Relaxed surfaces of RhIn (Pm-3m)

Miller indices refer to the conventional cell with roughly a = 3.2 Å. A slab's termination, or an adsorbate's site, needn't be the most stable one. Unless it was free, the lattice is the bulk crystal's, which may come from another functional.

A (110) slab (4 In and 4 Rh atoms), relaxed in RPBE:
8
Lattice="3.2633 0 0 0 4.615 0 0 0 21.2625" pbc="T T F"
In 1.632 2.308 6.995
Rh 0 0 7.323
In 1.632 0 9.498
Rh 0 2.308 9.494
Rh 0 0 11.769
In 1.632 2.308 11.765
Rh 0 2.308 13.94
In 1.632 0 14.268

A (110) slab with H added as an adsorbate (1 H, 16 In and 16 Rh atoms), relaxed in RPBE with the first 16 atoms held:
33
Lattice="6.5266 4.615 0 -6.5266 4.615 0 0 0 21.2625" pbc="T T F"
In -1.632 2.308 5.745
In 1.632 2.308 5.745
In -1.632 6.923 5.745
In 1.632 6.923 5.745
Rh 0 0 6.073
Rh -3.263 4.615 6.073
Rh 0 4.615 6.073
Rh 3.263 4.615 6.073
Rh -3.263 2.308 8.244
Rh 0 2.308 8.244
Rh 3.263 2.308 8.244
In -4.895 4.615 8.248
In -1.632 4.615 8.248
In 1.632 4.615 8.248
In 4.895 4.615 8.248
Rh 0 6.923 8.244
Rh 0 0.027 10.511
In -1.642 2.307 10.523
In 1.642 2.307 10.523
Rh -3.264 4.615 10.526
Rh 0 4.583 10.513
Rh 3.264 4.615 10.526
In -1.624 6.922 10.514
In 1.624 6.922 10.514
Rh -3.243 6.923 12.693
Rh 0 6.922 12.677
Rh 3.243 6.923 12.693
Rh 0 2.307 12.789
In -4.907 4.619 13.032
In -1.62 4.611 13.03
In 1.62 4.611 13.03
In 4.907 4.619 13.032
H 0 2.285 14.383

A (110) slab with H added as an adsorbate (1 H, 16 In and 16 Rh atoms), relaxed in RPBE with the first 16 atoms held:
33
Lattice="6.5266 4.615 0 -6.5266 4.615 0 0 0 21.2625" pbc="T T F"
In -1.632 2.308 5.745
In 1.632 2.308 5.745
In -1.632 6.923 5.745
In 1.632 6.923 5.745
Rh 0 0 6.073
Rh -3.263 4.615 6.073
Rh 0 4.615 6.073
Rh 3.263 4.615 6.073
Rh -3.263 2.308 8.244
Rh 0 2.308 8.244
Rh 3.263 2.308 8.244
In -4.895 4.615 8.248
In -1.632 4.615 8.248
In 1.632 4.615 8.248
In 4.895 4.615 8.248
Rh 0 6.923 8.244
In -1.632 2.307 10.507
In 1.603 2.307 10.529
Rh -3.265 4.619 10.52
Rh 0.002 4.619 10.52
Rh 3.26 4.611 10.52
In -1.632 6.923 10.517
In 1.66 6.922 10.529
Rh 0.003 9.226 10.52
Rh 3.211 2.306 12.689
Rh 0.053 6.921 12.689
Rh -3.152 2.305 12.764
Rh -0.111 2.305 12.764
In 4.895 4.524 12.995
In -1.632 4.702 12.994
In -4.895 4.613 13.061
In 1.632 4.613 13.061
H -1.632 2.313 13.74

A (110) slab with S added as an adsorbate (16 In, 16 Rh and 1 S atoms), relaxed in RPBE with the first 16 atoms held:
33
Lattice="6.5266 4.615 0 -6.5266 4.615 0 0 0 21.2625" pbc="T T F"
In -1.632 2.308 5.745
In 1.632 2.308 5.745
In -1.632 6.923 5.745
In 1.632 6.923 5.745
Rh 0 0 6.073
Rh -3.263 4.615 6.073
Rh 0 4.615 6.073
Rh 3.263 4.615 6.073
Rh -3.263 2.308 8.244
Rh 0 2.308 8.244
Rh 3.263 2.308 8.244
In -4.895 4.615 8.248
In -1.632 4.615 8.248
In 1.632 4.615 8.248
In 4.895 4.615 8.248
Rh 0 6.923 8.244
In -1.594 2.314 10.505
In 1.632 2.315 10.541
Rh -0.02 4.618 10.506
Rh 3.284 4.618 10.506
In -1.67 6.929 10.505
In 1.632 6.919 10.517
Rh -6.498 4.623 10.553
Rh -3.292 4.623 10.553
Rh -3.143 2.303 12.665
Rh -0.12 6.918 12.665
Rh 0.094 2.485 12.806
Rh 3.17 2.485 12.806
In -1.679 4.666 13.049
In 4.943 4.666 13.049
In 1.632 4.808 12.969
In -4.895 4.333 13.116
S 1.632 1.828 14.485

A (110) slab with S added as an adsorbate (16 In, 16 Rh and 1 S atoms), relaxed in RPBE with the first 16 atoms held:
33
Lattice="6.5266 4.615 0 -6.5266 4.615 0 0 0 21.2625" pbc="T T F"
In -1.632 2.308 5.745
In 1.632 2.308 5.745
In -1.632 6.923 5.745
In 1.632 6.923 5.745
Rh 0 0 6.073
Rh -3.263 4.615 6.073
Rh 0 4.615 6.073
Rh 3.263 4.615 6.073
Rh -3.263 2.308 8.244
Rh 0 2.308 8.244
Rh 3.263 2.308 8.244
In -4.895 4.615 8.248
In -1.632 4.615 8.248
In 1.632 4.615 8.248
In 4.895 4.615 8.248
Rh 0 6.923 8.244
In -1.623 2.316 10.512
In 1.623 2.316 10.513
Rh -3.278 4.624 10.537
Rh 0 4.6 10.518
Rh 3.278 4.623 10.537
In -1.628 6.928 10.502
In 1.628 6.928 10.502
Rh 0 0.028 10.585
Rh -3.247 2.319 12.663
Rh 3.247 2.319 12.663
Rh 0 6.88 12.668
Rh 0 2.474 12.755
In -4.856 4.55 13.031
In 4.857 4.55 13.03
In -1.645 4.663 13.007
In 1.645 4.663 13.007
S 0 1.083 14.659
